Relaxed surfaces of BaCaNi3Ge2 (Pmma)

Miller indices refer to the conventional cell with roughly a = 9.5 Å, b = 4.1 Å, c = 7.4 Å. A slab's termination, or an adsorbate's site, needn't be the most stable one. Unless it was free, the lattice is the bulk crystal's, which may come from another functional.

A (001) slab with N added as an adsorbate (Ba8Ca8Ge16NNi24), relaxed in r2SCAN with the first 30 atoms held:
57
Lattice="8.0797 0 0 0 9.471 0 0 0 30.4457" pbc="T T F"
Ba 0 0.248 6.705
Ba 0 4.487 6.705
Ge 2.184 2.368 7.678
Ge 5.895 2.368 7.678
Ni 0 2.368 9.091
Ca 2.041 7.103 9.11
Ca 6.039 7.103 9.11
Ni 4.04 2.368 9.191
Ni 2.014 0.738 9.302
Ni 6.065 0.738 9.302
Ni 2.014 3.997 9.302
Ni 6.065 3.997 9.302
Ge 4.04 0.042 10.324
Ge 4.04 4.694 10.324
Ge 0 4.756 10.28
Ge 0 9.45 10.28
Ni 2.021 5.454 11.293
Ni 6.059 5.454 11.293
Ni 2.021 8.753 11.293
Ni 6.059 8.753 11.293
Ca 1.994 2.368 11.506
Ca 6.086 2.368 11.506
Ni 0 7.103 11.458
Ni 4.04 7.103 11.468
Ge 2.029 7.103 12.904
Ge 6.051 7.103 12.904
Ba 4.04 0.01 13.976
Ba 0 4.746 13.969
Ba 4.04 4.725 13.976
Ba 0 9.461 13.969
Ge 1.991 2.367 15.026
Ge 6.089 2.367 15.026
Ni 4.04 2.368 16.398
Ca 2.018 7.105 16.423
Ca 6.061 7.105 16.423
Ni 0 2.368 16.505
Ni 2.028 0.777 16.696
Ni 6.052 0.777 16.696
Ni 2.029 3.959 16.694
Ni 6.051 3.959 16.694
Ge 4.04 4.828 17.588
Ge 4.04 9.378 17.59
Ge 0 0.033 17.675
Ge 0 4.706 17.669
Ni 2.011 5.496 18.612
Ni 6.068 5.496 18.612
Ni 2.012 8.712 18.616
Ni 6.068 8.712 18.616
Ni 0 7.104 18.81
Ni 4.04 7.103 18.804
Ca 2.268 2.369 19.034
Ca 5.811 2.369 19.034
Ge 1.938 7.102 20.246
Ge 6.142 7.102 20.246
N 4.04 2.369 20.49
Ba 4.04 0.026 21.312
Ba 4.04 4.709 21.314

A (001) slab with O added as an adsorbate (Ba8Ca8Ge16Ni24O), relaxed in r2SCAN with the first 30 atoms held:
57
Lattice="8.0797 0 0 0 9.471 0 0 0 30.4457" pbc="T T F"
Ba 0 0.248 6.705
Ba 0 4.487 6.705
Ge 2.184 2.368 7.678
Ge 5.895 2.368 7.678
Ni 0 2.368 9.091
Ca 2.041 7.103 9.11
Ca 6.039 7.103 9.11
Ni 4.04 2.368 9.191
Ni 2.014 0.738 9.302
Ni 6.065 0.738 9.302
Ni 2.014 3.997 9.302
Ni 6.065 3.997 9.302
Ge 4.04 0.042 10.324
Ge 4.04 4.694 10.324
Ge 0 4.756 10.28
Ge 0 9.45 10.28
Ni 2.021 5.454 11.293
Ni 6.059 5.454 11.293
Ni 2.021 8.753 11.293
Ni 6.059 8.753 11.293
Ca 1.994 2.368 11.506
Ca 6.086 2.368 11.506
Ni 0 7.103 11.458
Ni 4.04 7.103 11.468
Ge 2.029 7.103 12.904
Ge 6.051 7.103 12.904
Ba 4.04 0.01 13.976
Ba 0 4.746 13.969
Ba 4.04 4.725 13.976
Ba 0 9.461 13.969
Ge 1.987 2.368 15.035
Ge 6.092 2.368 15.035
Ni 4.04 2.368 16.412
Ca 2.026 7.103 16.425
Ca 6.054 7.103 16.426
Ni 0 2.368 16.513
Ni 2.024 0.755 16.685
Ni 6.056 0.756 16.685
Ni 2.024 3.98 16.685
Ni 6.056 3.98 16.685
Ge 4.04 4.842 17.562
Ge 4.04 9.364 17.562
Ge 0 0.015 17.669
Ge 0 4.721 17.669
Ni 2.017 5.483 18.638
Ni 6.062 5.483 18.638
Ni 2.017 8.723 18.638
Ni 6.062 8.724 18.638
Ni 0 7.103 18.799
Ni 4.039 7.103 18.807
Ca 2.261 2.368 18.949
Ca 5.817 2.368 18.949
Ge 1.902 7.103 20.274
Ge 6.177 7.103 20.273
O 4.039 2.368 20.385
Ba 4.037 4.795 21.155
Ba 4.037 9.412 21.155
